Relaxed structures: P63/mmc Al5C3N(0001) on Pca21 Bi2MoO6(110)

10 cells of Al5C3N(0001) on 1 of Bi2MoO6(110), with [1-100] along [001]; the film is strained by +2.9% and −4.9% in the plane and +0.4% along its normal. The learned potential PET-MAD placed the film on the substrate, for up to three pairs of terminations. DFT then relaxed up to 6 Å on each side of the interface, with the rest of the substrate held and the rest of the film rigid, and the same atoms of each slab alone.

The interface (100 Al, 32 Bi, 60 C, 16 Mo, 20 N and 96 O atoms), relaxed in r2SCAN+rVV10:
324
Lattice="5.4732 0 0 0 17.0845 0 0 0 56" pbc="T T F"
O 0.697 9.064 7.12
O 3.95 1.252 7.461
O 3.897 10.589 7.627
Bi 2.597 7.65 7.711
Bi 2.861 15.904 7.78
O 0.594 2.971 7.93
O 0.784 16.944 8.167
Mo 5.38 1.454 8.429
O 1.363 6.086 8.356
Mo 5.331 9.983 8.385
O 4.263 14.313 8.418
O 1.613 14.321 8.509
O 3.959 6.139 8.578
Bi 2.696 4.416 9.091
O 0.618 11.402 9.18
Bi 2.899 12.709 9.286
O 1.978 8.911 9.377
O 4.657 8.853 9.629
O 1.846 1.679 9.849
O 3.302 16.394 9.821
Bi 0.114 15.009 9.957
O 4.658 1.554 10.094
Bi 5.405 6.489 10.176
O 4.232 4.694 10.902
O 1.545 4.79 10.875
Mo 2.803 0.761 10.965
O 3.235 7.248 11.02
Mo 2.844 9.025 10.997
O 1.617 13.361 11.044
O 4.356 13.387 10.958
O 3.429 10.749 11.07
Bi 0.113 11.794 11.807
O 1.579 17.007 11.927
Bi 5.464 3.138 11.98
O 3.255 2.133 12.085
O 1.462 9.11 12.086
O 4.285 16.804 12.446
Bi 2.745 5.552 12.605
O 0.512 6.678 12.692
O 4.203 8.818 12.718
Bi 2.813 14.094 12.804
O 0.602 14.977 13.321
O 1.545 3.982 13.564
O 1.613 12.45 13.634
O 4.35 12.475 13.559
Mo 0.102 16.736 13.647
O 4.282 3.95 13.66
Mo 0.102 8.211 13.653
O 0.512 1.454 13.814
Bi 2.755 2.344 14.388
O 0.602 9.807 14.462
O 2.032 7.604 14.591
Bi 2.813 10.823 14.587
O 2.032 16.649 14.761
O 4.769 7.452 15.043
Bi 0.076 13.278 15.217
O 4.769 16.496 15.213
O 3.339 14.294 15.341
Bi 0.018 4.673 15.416
O 3.249 5.562 15.989
O 1.545 3.067 16.144
O 4.282 3.034 16.24
Mo 2.839 7.365 16.156
O 1.613 11.626 16.244
O 4.35 11.651 16.17
Mo 2.839 15.89 16.15
O 3.339 9.124 16.482
Bi 0.076 10.007 17
O 3.249 0.339 17.112
O 1.467 15.283 17.086
Bi 0.018 1.394 17.196
O 1.467 7.279 17.267
O 4.203 15.068 17.722
Bi 2.755 3.869 17.793
O 0.512 4.924 17.877
O 4.203 7.063 17.903
Bi 2.813 12.34 17.99
O 0.602 13.223 18.507
O 1.545 2.228 18.75
O 4.35 10.721 18.745
O 4.282 2.196 18.845
Mo 0.102 6.457 18.839
O 1.613 10.696 18.819
Mo 0.102 14.982 18.833
O 0.512 16.785 19
Bi 2.755 0.59 19.573
O 0.602 8.053 19.648
O 2.032 5.85 19.776
Bi 2.813 9.069 19.773
O 2.032 14.895 19.946
O 4.769 5.697 20.228
Bi 0.076 11.524 20.402
O 4.769 14.742 20.398
O 3.339 12.54 20.527
Bi 0.018 2.919 20.601
O 3.249 3.808 21.175
O 1.545 1.313 21.329
Mo 2.839 5.611 21.342
Mo 2.839 14.135 21.336
O 4.282 1.28 21.425
O 1.613 9.872 21.43
O 4.35 9.897 21.355
O 3.339 7.37 21.668
Bi 0.062 8.24 22.142
O 1.418 13.556 22.286
O 3.269 15.714 22.252
Bi 5.438 16.706 22.35
O 1.536 5.536 22.521
O 4.138 13.282 22.84
Bi 2.744 2.075 22.997
O 0.571 3.156 23.004
Bi 2.849 10.608 23.102
O 4.284 5.351 23.169
O 0.68 11.564 23.822
O 4.382 9.007 23.898
Mo 0.079 13.291 23.92
O 1.64 8.989 23.991
O 4.3 0.424 24.102
O 1.525 0.507 24.065
Mo 0.023 4.484 24.101
O 0.462 15.075 24.102
Bi 2.756 15.819 24.774
Bi 2.895 7.388 24.956
O 4.514 3.546 25.215
O 0.75 5.791 25.175
O 1.893 3.279 25.265
O 4.568 13.251 25.525
Bi 0.214 9.698 25.579
O 1.851 13.387 25.565
O 3.32 10.834 25.667
Bi 0.099 0.816 25.84
O 4.38 8.111 26.395
O 1.433 16.32 26.446
O 1.556 8.08 26.518
O 3.479 5.547 26.609
Mo 2.825 12.271 26.563
O 4.244 16.208 26.563
Mo 2.784 3.896 26.668
Bi 0.063 14.68 27.171
Bi 0.152 6.638 27.276
O 3.712 2.694 27.623
O 1.562 11.556 27.636
O 1.434 4.202 27.796
O 3.817 13.027 27.881
Al 3.936 2.655 29.493
Al 1.245 11.259 29.481
Al 1.227 4.344 29.667
N 4.857 7.786 29.81
N 4.857 11.215 29.85
Al 3.938 12.934 29.759
N 4.864 14.694 29.834
N 4.832 0.992 29.871
N 2.098 2.652 29.937
N 4.803 4.376 29.853
N 2.066 6.112 29.888
N 2.092 9.555 29.884
N 2.092 16.352 29.944
Al 3.978 9.524 30.03
N 2.051 12.945 29.965
Al 1.238 0.972 30.09
Al 3.946 6.078 30.108
Al 1.274 7.847 30.12
Al 3.966 16.39 30.059
Al 1.271 14.654 30.187
Al 4.911 11.262 31.848
Al 4.798 1.055 31.908
Al 2.147 2.73 31.884
Al 4.852 4.316 31.856
Al 2.042 6.054 31.92
Al 2.073 9.611 31.899
Al 2.104 12.861 31.913
Al 4.825 7.809 31.977
Al 4.807 14.626 31.962
Al 2.091 16.372 31.988
C 3.983 6.077 32.224
C 1.267 7.83 32.246
C 3.999 9.537 32.216
C 1.247 1.007 32.259
C 1.245 4.377 32.326
C 4.001 12.924 32.275
C 1.256 14.632 32.273
C 4.006 16.372 32.259
C 3.993 2.7 32.388
C 1.256 11.234 32.407
Al 1.214 1.013 34.184
Al 1.214 4.375 34.217
Al 3.954 6.066 34.174
Al 1.233 7.825 34.19
Al 3.956 9.552 34.165
Al 3.958 12.914 34.191
Al 1.223 14.624 34.2
Al 3.97 16.371 34.197
Al 3.958 2.698 34.252
Al 1.218 11.232 34.261
C 4.896 0.979 35.21
C 2.159 2.687 35.21
C 4.896 4.396 35.21
C 2.159 6.104 35.21
C 4.896 7.813 35.21
C 2.159 9.521 35.21
C 4.896 11.23 35.21
C 2.159 12.938 35.21
C 4.896 14.647 35.21
C 2.159 16.355 35.21
Al 3.091 0.978 36.206
Al 0.354 2.687 36.206
Al 3.091 4.395 36.206
Al 0.354 6.103 36.206
Al 3.091 7.812 36.206
Al 0.354 9.52 36.206
Al 3.091 11.229 36.206
Al 0.354 12.937 36.206
Al 3.091 14.646 36.206
Al 0.354 16.354 36.206
C 3.056 0.98 38.124
C 0.32 2.688 38.124
C 3.056 4.397 38.124
C 0.32 6.105 38.124
C 3.056 7.814 38.124
C 0.32 9.522 38.124
C 3.056 11.23 38.124
C 0.32 12.939 38.124
C 3.056 14.647 38.124
C 0.32 16.356 38.124
Al 4.949 0.98 38.422
Al 2.212 2.688 38.422
Al 4.949 4.397 38.422
Al 2.212 6.105 38.422
Al 4.949 7.814 38.422
Al 2.212 9.522 38.422
Al 4.949 11.231 38.422
Al 2.212 12.939 38.422
Al 4.949 14.648 38.422
Al 2.212 16.356 38.422
Al 3.063 0.979 40.421
N 4.95 0.979 40.422
Al 0.326 2.687 40.421
N 2.214 2.688 40.422
Al 3.063 4.396 40.421
N 4.95 4.396 40.422
Al 0.326 6.104 40.421
N 2.214 6.104 40.422
Al 3.063 7.813 40.421
N 4.95 7.813 40.422
Al 0.326 9.521 40.421
N 2.214 9.521 40.422
Al 3.063 11.23 40.421
N 4.95 11.23 40.422
Al 0.326 12.938 40.421
N 2.214 12.938 40.422
Al 3.063 14.646 40.421
N 4.95 14.647 40.422
Al 0.326 16.355 40.421
N 2.214 16.355 40.422
Al 4.95 0.981 42.423
Al 2.213 2.689 42.423
Al 4.95 4.397 42.423
Al 2.213 6.106 42.423
Al 4.95 7.814 42.423
Al 2.213 9.523 42.423
Al 4.95 11.231 42.423
Al 2.213 12.94 42.423
Al 4.95 14.648 42.423
Al 2.213 16.357 42.423
C 3.057 0.981 42.721
C 0.321 2.689 42.721
C 3.057 4.397 42.721
C 0.321 6.106 42.721
C 3.057 7.814 42.721
C 0.321 9.523 42.721
C 3.057 11.231 42.721
C 0.321 12.94 42.721
C 3.057 14.648 42.721
C 0.321 16.357 42.721
Al 3.079 0.977 44.635
Al 0.342 2.685 44.635
Al 3.079 4.394 44.635
Al 0.342 6.102 44.635
Al 3.079 7.811 44.635
Al 0.342 9.519 44.635
Al 3.079 11.228 44.635
Al 0.342 12.936 44.635
Al 3.079 14.645 44.635
Al 0.342 16.353 44.635
C 4.883 0.979 45.622
C 2.146 2.687 45.622
C 4.883 4.396 45.622
C 2.146 6.104 45.622
C 4.883 7.812 45.622
C 2.146 9.521 45.622
C 4.883 11.229 45.622
C 2.146 12.938 45.622
C 4.883 14.646 45.622
C 2.146 16.355 45.622
Al 1.211 0.978 46.636
Al 3.948 2.687 46.636
Al 1.211 4.395 46.636
Al 3.948 6.104 46.636
Al 1.211 7.812 46.636
Al 3.948 9.521 46.636
Al 1.211 11.229 46.636
Al 3.948 12.937 46.636
Al 1.211 14.646 46.636
Al 3.948 16.354 46.636
C 1.24 0.978 48.576
C 3.977 2.686 48.576
C 1.24 4.395 48.576
C 3.977 6.103 48.576
C 1.24 7.811 48.576
C 3.977 9.52 48.576
C 1.24 11.228 48.576
C 3.977 12.937 48.576
C 1.24 14.645 48.576
C 3.977 16.354 48.576
Al 4.826 0.978 48.833
Al 2.089 2.686 48.833
Al 4.826 4.395 48.833
Al 2.089 6.103 48.833
Al 4.826 7.812 48.833
Al 2.089 9.52 48.833
Al 4.826 11.228 48.833
Al 2.089 12.937 48.833
Al 4.826 14.645 48.833
Al 2.089 16.354 48.833

The strained slab of P63/mmc Al5C3N(0001) alone (100 Al, 60 C and 20 N atoms), relaxed in r2SCAN+rVV10:
180
Lattice="5.4732 0 0 0 17.0845 0 0 0 32" pbc="T T F"
N 4.826 0.966 6.558
N 2.09 2.674 6.558
N 4.827 4.383 6.558
N 2.09 6.091 6.558
N 4.827 7.8 6.558
N 2.09 9.508 6.558
N 4.826 11.217 6.558
N 2.09 12.925 6.558
N 4.827 14.634 6.558
N 2.09 16.343 6.558
Al 1.235 0.966 6.694
Al 3.972 2.675 6.694
Al 1.236 4.383 6.694
Al 3.972 6.091 6.694
Al 1.236 7.8 6.694
Al 3.972 9.508 6.694
Al 1.235 11.216 6.694
Al 3.972 12.925 6.694
Al 1.236 14.634 6.694
Al 3.972 16.342 6.694
Al 4.832 0.966 8.589
Al 2.095 2.675 8.589
Al 4.832 4.383 8.589
Al 2.095 6.092 8.589
Al 4.832 7.8 8.589
Al 2.095 9.508 8.589
Al 4.832 11.217 8.589
Al 2.095 12.925 8.589
Al 4.832 14.634 8.589
Al 2.095 16.342 8.589
C 1.253 0.966 8.907
C 3.99 2.675 8.907
C 1.253 4.383 8.907
C 3.99 6.092 8.907
C 1.253 7.8 8.907
C 3.99 9.508 8.907
C 1.253 11.217 8.907
C 3.99 12.925 8.907
C 1.253 14.634 8.907
C 3.99 16.342 8.907
Al 1.224 0.967 10.82
Al 3.961 2.675 10.82
Al 1.224 4.384 10.82
Al 3.961 6.092 10.82
Al 1.224 7.801 10.82
Al 3.961 9.509 10.82
Al 1.224 11.218 10.82
Al 3.961 12.926 10.82
Al 1.224 14.634 10.82
Al 3.961 16.343 10.82
C 4.898 0.968 11.821
C 2.161 2.676 11.821
C 4.898 4.385 11.821
C 2.161 6.093 11.821
C 4.898 7.802 11.821
C 2.161 9.51 11.821
C 4.898 11.219 11.821
C 2.161 12.927 11.821
C 4.898 14.635 11.821
C 2.161 16.344 11.821
Al 3.092 0.967 12.818
Al 0.356 2.675 12.818
Al 3.092 4.384 12.818
Al 0.356 6.092 12.818
Al 3.092 7.801 12.818
Al 0.356 9.509 12.818
Al 3.092 11.218 12.818
Al 0.356 12.926 12.818
Al 3.092 14.634 12.818
Al 0.356 16.343 12.818
C 3.058 0.969 14.736
C 0.321 2.677 14.736
C 3.058 4.386 14.736
C 0.321 6.094 14.736
C 3.058 7.802 14.736
C 0.321 9.511 14.736
C 3.058 11.219 14.736
C 0.321 12.928 14.736
C 3.058 14.636 14.736
C 0.321 16.345 14.736
Al 4.95 0.969 15.033
Al 2.214 2.677 15.033
Al 4.95 4.386 15.033
Al 2.214 6.094 15.033
Al 4.95 7.803 15.033
Al 2.214 9.511 15.033
Al 4.95 11.219 15.033
Al 2.214 12.928 15.033
Al 4.95 14.636 15.033
Al 2.214 16.345 15.033
Al 3.065 0.968 17.033
N 4.952 0.968 17.033
Al 0.328 2.676 17.033
N 2.215 2.676 17.033
Al 3.065 4.385 17.033
N 4.952 4.385 17.033
Al 0.328 6.093 17.033
N 2.215 6.093 17.033
Al 3.065 7.801 17.033
N 4.952 7.802 17.033
Al 0.328 9.51 17.033
N 2.215 9.51 17.033
Al 3.065 11.218 17.033
N 4.952 11.219 17.033
Al 0.328 12.927 17.033
N 2.215 12.927 17.033
Al 3.065 14.635 17.033
N 4.952 14.636 17.033
Al 0.328 16.344 17.033
N 2.215 16.344 17.033
Al 4.952 0.969 19.034
Al 2.215 2.678 19.034
Al 4.952 4.386 19.034
Al 2.215 6.095 19.034
Al 4.952 7.803 19.034
Al 2.215 9.511 19.034
Al 4.952 11.22 19.034
Al 2.215 12.928 19.034
Al 4.952 14.637 19.034
Al 2.215 16.345 19.034
C 3.059 0.969 19.332
C 0.322 2.678 19.332
C 3.059 4.386 19.332
C 0.322 6.095 19.332
C 3.059 7.803 19.332
C 0.322 9.512 19.332
C 3.059 11.22 19.332
C 0.322 12.928 19.332
C 3.059 14.637 19.332
C 0.322 16.345 19.332
Al 3.08 0.966 21.246
Al 0.344 2.674 21.246
Al 3.08 4.383 21.246
Al 0.344 6.091 21.246
Al 3.08 7.8 21.246
Al 0.344 9.508 21.246
Al 3.08 11.216 21.246
Al 0.344 12.925 21.246
Al 3.08 14.633 21.246
Al 0.344 16.342 21.246
C 4.884 0.968 22.233
C 2.147 2.676 22.233
C 4.884 4.384 22.233
C 2.147 6.093 22.233
C 4.884 7.801 22.233
C 2.147 9.51 22.233
C 4.884 11.218 22.233
C 2.147 12.927 22.233
C 4.884 14.635 22.233
C 2.147 16.344 22.233
Al 1.213 0.967 23.247
Al 3.949 2.675 23.247
Al 1.213 4.384 23.247
Al 3.949 6.092 23.247
Al 1.213 7.801 23.247
Al 3.949 9.509 23.247
Al 1.213 11.218 23.247
Al 3.949 12.926 23.247
Al 1.213 14.635 23.247
Al 3.949 16.343 23.247
C 1.242 0.966 25.188
C 3.978 2.675 25.188
C 1.242 4.383 25.188
C 3.978 6.092 25.188
C 1.242 7.8 25.188
C 3.978 9.509 25.188
C 1.242 11.217 25.188
C 3.978 12.925 25.188
C 1.242 14.634 25.188
C 3.978 16.342 25.188
Al 4.827 0.967 25.445
Al 2.091 2.675 25.445
Al 4.827 4.383 25.445
Al 2.091 6.092 25.445
Al 4.827 7.8 25.445
Al 2.091 9.509 25.445
Al 4.827 11.217 25.445
Al 2.091 12.926 25.445
Al 4.827 14.634 25.445
Al 2.091 16.343 25.445
